Relaxed point defects in NbSb3O8 (P1)

Each is one defect in a periodic cell, named by the atoms that it adds and removes. Nearby atoms may have rearranged, and its site needn't be the most stable one. Unless it was free, the lattice is the bulk crystal's, which may come from another functional.

Ta in place of one Sb atom (Nb16O128Sb47Ta, charge +1, atomic moments summing to 0.8 μB), loosely relaxed in r2SCAN:
192
Lattice="0.0188 -11.0179 -0.0069 9.7878 5.5059 0.0039 -0.0029 -0.0306 23.7353" pbc="T T T"
Nb 0.05 -5.41 0.014
Nb 4.965 -5.424 0.023
Nb 4.93 0.057 0.02
O 6.495 -4.224 0.436
O 1.369 -9.636 0.505
O 5.964 -6.975 0.545
O 5.972 -1.481 0.459
O 1.031 -1.407 0.45
O 1.091 -6.919 0.557
O 1.444 -4.132 0.613
O 6.35 1.306 0.558
O 8.96 -5.111 1.702
O 8.209 -2.404 1.668
O 3.241 -7.917 1.827
O 4.167 -5.133 1.824
O 3.225 -2.361 1.802
O 4.109 0.349 1.819
O 8.995 0.377 1.805
O 8.151 3.132 1.763
Sb 7.573 -6.019 2.924
Sb 9.557 -3.279 2.889
Sb 9.545 2.237 2.937
Sb 2.701 -5.989 2.975
Sb 4.667 -3.22 2.97
Sb 2.656 -0.487 2.984
Sb 7.569 -0.506 2.954
Sb 4.666 2.243 2.977
O 4.083 -7.012 4.038
O 8.145 -4.252 3.987
O 3.289 -4.239 4.049
O 4.044 -1.494 4.048
O 8.977 -1.516 3.984
O 8.125 1.252 4.017
O 8.97 4.025 4.002
O 3.271 1.25 4.059
O 0.938 -8.623 5.221
O 1.535 -5.873 5.22
O 6.424 -5.882 5.228
O 0.921 -3.115 5.227
O 5.803 -3.116 5.212
O 1.534 -0.373 5.238
O 6.408 -0.373 5.22
O 5.79 2.384 5.236
Nb 2.395 -9.58 5.934
Nb 0.042 -6.837 5.91
Nb 4.94 -6.828 5.946
Nb 2.384 -4.072 5.937
Nb 7.278 -4.082 5.904
Nb 0.03 -1.319 5.921
Nb 7.265 1.426 5.932
Nb 4.929 -1.317 5.955
O 3.463 -8.171 6.519
O 3.885 -5.413 6.518
O 8.791 -5.406 6.475
O 3.456 -2.664 6.522
O 8.351 -2.667 6.47
O 3.886 0.099 6.534
O 8.776 0.09 6.473
O 8.338 2.845 6.479
O 1.616 -10.042 7.743
O 0.804 -7.283 7.734
O 5.726 -7.292 7.75
O 1.604 -4.532 7.748
O 6.527 -4.529 7.734
O 0.792 -1.776 7.744
O 5.726 -1.782 7.751
O 6.516 0.97 7.751
Sb 0.191 -9.152 8.889
Sb 2.219 -6.388 8.891
Sb 7.14 -6.4 8.905
Sb 0.185 -3.649 8.908
Sb 5.107 -3.645 8.891
Sb 2.208 -0.885 8.893
Sb 7.132 -0.892 8.921
Sb 5.088 1.857 8.903
O 1.64 -8.206 9.957
O 0.768 -5.452 9.977
O 5.687 -5.45 9.965
O 1.635 -2.701 9.967
O 6.549 -2.698 9.978
O 0.755 0.06 9.965
O 5.674 0.052 9.976
O 6.539 2.804 9.972
O 3.445 -6.753 11.124
O 3.886 -3.993 11.145
O 3.427 -1.24 11.145
O 3.879 1.511 11.141
O 8.783 -3.985 11.155
O 8.323 -1.24 11.174
O 8.773 1.509 11.169
O 8.31 4.266 11.152
Sb 2.446 -8.34 11.821
Sb 4.885 -5.582 11.839
Sb 2.432 -2.829 11.84
Sb 9.758 5.438 11.848
Sb 7.327 -2.83 11.866
Sb 4.871 -0.078 11.855
Sb 9.769 -0.075 11.872
Sb 7.316 2.675 11.854
O 1.43 -9.875 12.467
O 1.037 -7.109 12.481
O 5.899 -7.128 12.473
O 1.414 -4.366 12.488
O 6.322 -4.383 12.484
O 0.998 -1.607 12.466
O 5.885 -1.625 12.489
O 6.299 1.133 12.487
O 3.232 -8.061 13.632
O 4.073 -5.324 13.635
O 9.009 -5.333 13.653
O 8.116 -2.567 13.678
O 3.174 -2.546 13.66
O 4.063 0.19 13.657
O 9.019 0.151 13.713
O 8.098 2.916 13.661
Sb 2.664 -6.242 14.71
Sb 2.587 -0.692 14.738
Sb 7.536 -6.215 14.779
Sb 9.555 -3.445 14.819
Sb 4.659 2.078 14.827
Sb 9.573 2.067 14.804
Sb 4.64 -3.383 14.859
Sb 7.538 -0.717 14.862
O 4.065 -7.17 15.84
O 8.168 -4.481 15.831
O 3.229 -4.43 15.901
O 3.966 -1.646 15.874
O 8.204 1.045 15.932
O 3.183 1.135 15.872
O 8.905 3.808 15.896
O 8.84 -1.769 16.045
O 1.044 -3.115 17.036
O 5.865 -3.029 16.981
O 6.21 -0.264 17.011
O 5.961 2.47 17.039
O 6.252 -5.778 17.066
O 1.363 -0.33 17.118
O 0.879 -8.677 17.168
O 1.294 -5.864 17.272
Sb 7.293 -4.245 17.744
Sb 2.379 1.236 17.735
Sb 7.273 1.218 17.739
Nb 4.887 -7.005 17.768
Sb 2.419 -4.249 17.755
Nb 4.844 -1.488 17.787
Nb 9.74 3.975 17.781
Nb 0.018 -7.061 17.926
O 3.475 -8.301 18.318
O 8.606 -5.662 18.371
O 3.747 -5.552 18.351
O 3.502 -2.792 18.416
O 8.469 -0.268 18.408
O 3.73 -0.017 18.38
O 8.47 2.559 18.42
O 8.844 -3.017 19.495
O 5.775 -1.748 19.521
O 1.546 -9.946 19.57
O 5.709 -7.267 19.561
O 6.417 -4.55 19.56
O 1.639 -4.493 19.597
O 0.815 -1.774 19.596
O 6.447 1.005 19.552
O 0.992 -7.225 19.735
Sb 7.098 -6.314 20.702
Sb 0.212 -3.586 20.746
Sb 2.217 -0.858 20.749
Sb 7.124 -0.769 20.698
Ta 0.362 -8.987 20.77
Sb 2.365 -6.202 20.81
Sb 5.098 -3.587 20.752
Sb 5.069 1.908 20.77
O 0.749 0.181 21.698
O 5.668 -5.372 21.785
O 1.662 -2.607 21.824
O 6.541 -2.59 21.77
O 5.659 0.148 21.789
O 6.522 2.879 21.819
O 1.684 -8.046 21.875
O 0.894 -5.307 21.853
O 8.908 -3.746 22.549
O 3.937 -3.841 23.05
O 3.409 -1.085 23.03
O 8.373 -1.063 23.004
O 3.889 1.656 23.042
O 8.822 1.688 23.019
O 8.287 4.445 23.019
O 3.473 -6.589 23.091
Sb 7.45 -2.693 23.562
Nb 0.021 -10.981 23.666
Sb 2.522 -8.193 23.722
Sb 2.51 -2.695 23.693
Sb 7.372 2.803 23.668

Ta in place of one Sb atom (Nb16O128Sb47Ta, charge +4), loosely relaxed in r2SCAN:
192
Lattice="0.0188 -11.0179 -0.0069 9.7878 5.5059 0.0039 -0.0029 -0.0306 23.7353" pbc="T T T"
Nb 4.91 -5.533 0.025
Nb 4.896 -0.01 0.017
Nb 0.012 -5.541 0.052
Nb 0.001 -0.032 0.05
O 5.917 -7.096 0.436
O 5.906 -1.575 0.441
O 1.015 -7.092 0.514
O 6.356 -4.306 0.499
O 1.014 -1.581 0.504
O 6.352 1.202 0.487
O 1.464 -9.819 0.557
O 1.455 -4.308 0.553
O 3.242 -7.962 1.784
O 4.108 -5.226 1.793
O 8.971 -5.224 1.8
O 3.234 -2.456 1.776
O 8.099 -2.454 1.776
O 4.097 0.287 1.786
O 8.957 0.291 1.803
O 8.09 3.05 1.765
Sb 9.511 2.211 2.943
Sb 2.665 -6.054 2.977
Sb 7.532 -6.047 2.984
Sb 4.658 -3.282 2.962
Sb 9.527 -3.291 2.95
Sb 2.656 -0.544 2.973
Sb 7.519 -0.534 3.003
Sb 4.648 2.227 2.975
O 4.062 -7.055 4.04
O 3.277 -4.298 4.04
O 8.144 -4.3 4.043
O 4.054 -1.543 4.034
O 8.926 -1.544 4.034
O 3.264 1.211 4.042
O 8.911 3.96 4.035
O 8.134 1.213 4.053
O 0.952 -8.586 5.21
O 1.482 -5.843 5.231
O 0.952 -3.073 5.213
O 5.842 -3.081 5.247
O 1.467 -0.333 5.225
O 6.379 -5.854 5.258
O 6.374 -0.338 5.261
O 5.832 2.424 5.257
Nb 2.388 -9.579 5.914
Nb 0.018 -6.828 5.934
Nb 2.382 -4.071 5.912
Nb 7.278 -4.08 5.949
Nb 0.005 -1.316 5.92
Nb 4.92 -6.835 5.974
Nb 4.911 -1.324 5.97
Nb 7.265 1.429 5.966
O 3.502 -8.22 6.536
O 3.814 -5.462 6.549
O 8.725 -5.463 6.537
O 3.504 -2.716 6.54
O 8.409 -2.719 6.536
O 3.799 0.047 6.536
O 8.713 0.047 6.544
O 8.413 2.782 6.554
O 1.587 -9.989 7.749
O 1.566 -4.461 7.75
O 0.835 -7.224 7.758
O 5.718 -7.231 7.812
O 6.505 -4.47 7.794
O 0.842 -1.715 7.755
O 5.707 -1.689 7.809
O 6.492 1.049 7.82
Sb 0.202 -9.037 8.899
Sb 2.213 -6.259 8.892
Sb 7.12 -6.289 8.948
Sb 0.204 -3.486 8.878
Sb 5.09 -3.529 8.924
Sb 2.224 -0.747 8.887
Sb 7.132 -0.765 8.956
Sb 5.079 1.967 8.972
O 1.652 -8.094 9.986
O 0.779 -5.31 10.008
O 5.719 -5.309 10.048
O 1.641 -2.557 10.005
O 0.789 0.177 10.013
O 6.49 -2.549 10.055
O 6.437 2.967 10.127
O 5.79 0.25 10.154
O 8.42 -1.205 11.147
O 3.525 -6.689 11.183
O 3.832 -3.919 11.153
O 8.752 -3.929 11.191
O 3.528 -1.155 11.248
O 3.849 1.57 11.181
O 8.363 4.34 11.232
O 8.577 1.529 11.26
Sb 2.45 -8.228 11.827
Sb 0.021 -10.977 11.863
Sb 4.887 -5.439 11.883
Sb 2.438 -2.714 11.85
Sb 7.355 -2.712 11.867
Sb 9.783 0.033 11.856
Sb 4.887 0.071 11.956
Sb 7.285 2.829 11.957
O 1.413 -9.72 12.547
O 1.098 -6.966 12.53
O 1.34 -4.189 12.529
O 6.218 -4.121 12.565
O 1.072 -1.451 12.553
O 6.1 -1.308 12.627
O 6.018 -6.845 12.658
O 6.012 1.53 12.933
O 3.391 -8.072 13.609
O 4.061 -5.194 13.673
O 9.029 -5.196 13.708
O 3.244 -2.478 13.67
O 8.186 -2.479 13.687
O 8.987 0.264 13.675
O 8.133 3.061 13.743
O 4.13 0.289 13.825
Sb 2.646 -6.102 14.817
Sb 7.626 -6.133 14.838
Sb 4.708 -3.375 14.839
Sb 2.608 -0.759 14.803
Sb 7.619 -0.714 14.786
Ta 4.573 2.07 14.839
Sb 9.598 2.148 14.848
Sb 9.632 -3.365 14.863
O 4.141 -7.177 15.72
O 9.036 -1.642 15.839
O 8.189 1.086 15.815
O 9.035 3.904 15.834
O 3.246 -4.377 15.871
O 8.193 -4.36 15.87
O 4.031 -1.66 15.887
O 3.282 1.176 15.887
O 5.841 2.272 16.479
O 6.425 -5.932 16.933
O 6.363 -0.439 16.94
O 1.022 -8.651 16.966
O 1.506 -5.914 17.04
O 0.971 -3.151 16.992
O 5.875 -3.174 17.008
O 1.446 -0.387 17.078
Sb 7.249 1.195 17.601
Nb 4.904 -7.008 17.74
Sb 2.379 -4.29 17.734
Sb 7.301 -4.286 17.72
Nb 4.871 -1.546 17.828
Sb 2.365 1.209 17.766
Nb 0.009 -7.012 17.871
Nb 9.768 3.979 17.865
O 3.577 -8.334 18.214
O 3.901 -5.527 18.218
O 8.726 0.009 18.236
O 8.248 2.746 18.182
O 8.731 -5.52 18.299
O 3.477 -2.813 18.349
O 8.386 -2.786 18.307
O 3.843 -0.009 18.258
O 5.799 -7.339 19.435
O 6.447 0.95 19.39
O 6.516 -4.59 19.511
O 5.747 -1.817 19.549
O 1.692 -10.042 19.581
O 0.862 -7.305 19.574
O 1.673 -4.583 19.557
O 0.799 -1.812 19.58
Sb 7.163 -6.437 20.738
Sb 5.124 1.794 20.694
Sb 0.232 -9.249 20.788
Sb 2.3 -6.465 20.834
Sb 0.22 -3.772 20.78
Sb 5.121 -3.727 20.75
Sb 2.264 -0.966 20.826
Sb 7.152 -0.949 20.778
O 5.695 -5.486 21.739
O 5.693 0.058 21.72
O 6.572 2.777 21.737
O 1.655 -8.232 21.822
O 0.845 -5.478 21.802
O 1.639 -2.74 21.812
O 6.584 -2.732 21.77
O 0.821 0.04 21.801
O 3.378 -6.685 22.999
O 3.915 -3.95 22.96
O 8.839 -3.937 22.983
O 3.377 -1.185 22.975
O 8.3 -1.176 22.978
O 3.896 1.562 22.97
O 8.833 1.567 22.966
O 8.293 4.332 22.982
Sb 7.394 2.706 23.645
Sb 2.501 -8.323 23.691
Sb 2.495 -2.813 23.683
Sb 7.402 -2.8 23.666

Ta in place of one Sb atom (Nb16O128Sb47Ta, charge +3, atomic moments summing to 0.8 μB), loosely relaxed in r2SCAN:
192
Lattice="0.0188 -11.0179 -0.0069 9.7878 5.5059 0.0039 -0.0029 -0.0306 23.7353" pbc="T T T"
Nb 4.9 -5.525 0.014
Nb 4.883 -0.002 0.009
Nb 9.788 -0.022 0.046
Nb 9.777 5.483 0.047
O 1.006 -7.075 0.52
O 5.908 -7.083 0.454
O 6.341 -4.293 0.511
O 1.006 -1.566 0.511
O 5.898 -1.561 0.456
O 6.335 1.215 0.503
O 1.447 -9.803 0.56
O 1.438 -4.292 0.556
O 3.23 -7.96 1.786
O 4.101 -5.217 1.795
O 8.966 -5.216 1.803
O 3.223 -2.453 1.778
O 8.093 -2.45 1.778
O 4.087 0.295 1.79
O 8.952 0.298 1.804
O 8.085 3.054 1.77
Sb 4.651 -3.293 2.946
Sb 9.522 -3.298 2.94
Sb 9.508 2.207 2.934
Sb 2.661 -6.056 2.974
Sb 7.529 -6.052 2.982
Sb 2.651 -0.548 2.973
Sb 7.518 -0.539 2.999
Sb 4.641 2.217 2.958
O 4.062 -7.056 4.032
O 3.272 -4.298 4.036
O 8.142 -4.301 4.039
O 4.054 -1.545 4.029
O 8.929 -1.545 4.028
O 3.259 1.209 4.038
O 8.133 1.212 4.047
O 8.915 3.96 4.03
O 0.948 -8.6 5.209
O 1.491 -5.858 5.228
O 6.389 -5.868 5.249
O 0.947 -3.088 5.213
O 5.838 -3.095 5.241
O 1.476 -0.348 5.223
O 5.828 2.41 5.248
O 6.384 -0.354 5.254
Nb 2.387 -9.587 5.912
Nb 0.021 -6.837 5.93
Nb 2.382 -4.08 5.912
Nb 7.277 -4.087 5.942
Nb 0.009 -1.327 5.919
Nb 4.922 -6.844 5.959
Nb 4.914 -1.334 5.959
Nb 7.266 1.421 5.957
O 3.496 -8.22 6.526
O 3.83 -5.461 6.533
O 8.738 -5.461 6.526
O 3.497 -2.715 6.53
O 8.398 -2.716 6.526
O 3.815 0.047 6.523
O 8.728 0.05 6.531
O 8.4 2.786 6.542
O 1.597 -10.006 7.744
O 0.834 -7.242 7.749
O 1.579 -4.479 7.745
O 0.841 -1.731 7.749
O 5.721 -7.249 7.792
O 6.506 -4.486 7.778
O 5.707 -1.707 7.797
O 6.497 1.027 7.801
Sb 0.204 -9.067 8.9
Sb 2.221 -6.293 8.884
Sb 7.126 -6.314 8.934
Sb 5.093 -3.555 8.916
Sb 0.21 -3.519 8.882
Sb 2.228 -0.774 8.881
Sb 7.136 -0.794 8.946
Sb 5.088 1.944 8.954
O 1.66 -8.12 9.978
O 0.785 -5.343 9.994
O 5.709 -5.343 10.023
O 1.653 -2.585 9.996
O 6.511 -2.585 10.031
O 0.792 0.15 9.999
O 5.784 0.216 10.127
O 6.469 2.93 10.085
O 8.405 -1.209 11.145
O 3.506 -6.691 11.173
O 3.869 -3.914 11.159
O 8.78 -3.933 11.173
O 3.505 -1.148 11.248
O 8.629 1.526 11.228
O 3.872 1.569 11.177
O 8.362 4.329 11.204
Sb 2.459 -8.248 11.827
Sb 2.446 -2.731 11.848
Sb 0.023 -10.997 11.858
Sb 4.897 -5.465 11.875
Sb 7.36 -2.737 11.86
Sb 9.792 0.011 11.852
Sb 4.901 0.055 11.944
Sb 7.304 2.8 11.929
O 1.442 -9.763 12.522
O 1.088 -7.003 12.519
O 1.383 -4.236 12.505
O 6.269 -4.189 12.539
O 1.059 -1.487 12.54
O 5.995 -6.909 12.605
O 6.056 -1.377 12.59
O 6.073 1.471 12.865
O 3.393 -8.072 13.612
O 4.079 -5.21 13.666
O 9.031 -5.215 13.686
O 3.236 -2.478 13.673
O 8.179 -2.49 13.671
O 9.003 0.252 13.662
O 8.137 3.045 13.712
O 4.152 0.301 13.828
Sb 2.643 -6.085 14.796
Sb 7.604 -6.135 14.802
Sb 4.719 -3.365 14.85
Sb 2.611 -0.757 14.783
Sb 7.607 -0.699 14.767
Sb 9.597 2.157 14.84
Sb 9.62 -3.364 14.861
Ta 4.554 2.079 14.88
O 4.117 -7.165 15.737
O 9.019 -1.63 15.848
O 8.186 1.105 15.826
O 9.016 3.915 15.837
O 3.244 -4.365 15.874
O 8.171 -4.349 15.874
O 4.021 -1.645 15.893
O 3.266 1.192 15.903
O 5.829 2.288 16.484
O 1.011 -8.626 17.011
O 6.386 -5.899 16.992
O 0.957 -3.125 17.026
O 5.86 -3.145 17.03
O 6.331 -0.404 16.996
O 1.486 -5.885 17.052
O 1.428 -0.36 17.083
Sb 7.246 1.217 17.609
Sb 2.367 -4.267 17.737
Sb 7.293 -4.261 17.723
Nb 4.887 -6.98 17.754
Nb 4.861 -1.52 17.833
Sb 2.349 1.228 17.783
Nb 9.745 4.002 17.844
Nb 9.777 -1.487 17.86
O 3.567 -8.324 18.231
O 3.871 -5.513 18.247
O 8.216 2.782 18.194
O 8.725 -5.488 18.31
O 8.361 -2.754 18.323
O 3.813 0.003 18.289
O 8.72 0.038 18.253
O 3.46 -2.796 18.359
O 6.452 0.977 19.415
O 5.768 -7.321 19.461
O 6.514 -4.566 19.526
O 1.669 -10.031 19.598
O 0.834 -7.29 19.582
O 1.658 -4.567 19.566
O 0.772 -1.796 19.583
O 5.715 -1.798 19.572
Sb 7.149 -6.42 20.733
Sb 5.108 -3.705 20.744
Sb 5.109 1.816 20.692
Sb 0.208 -9.221 20.791
Sb 2.269 -6.443 20.811
Sb 0.204 -3.744 20.768
Sb 2.23 -0.943 20.801
Sb 7.133 -0.926 20.772
O 5.683 0.076 21.735
O 1.635 -8.214 21.826
O 0.824 -5.46 21.803
O 5.688 -5.47 21.752
O 1.619 -2.722 21.815
O 6.567 -2.715 21.779
O 0.797 0.055 21.805
O 6.553 2.795 21.751
O 3.373 -6.677 23.014
O 3.898 -3.941 22.976
O 8.821 -3.927 22.991
O 3.372 -1.175 22.992
O 8.29 -1.168 22.992
O 3.879 1.573 22.985
O 8.811 1.575 22.975
O 8.282 4.34 23.001
Sb 7.375 2.714 23.65
Sb 2.482 -8.31 23.69
Sb 2.479 -2.801 23.68
Sb 7.383 -2.791 23.668
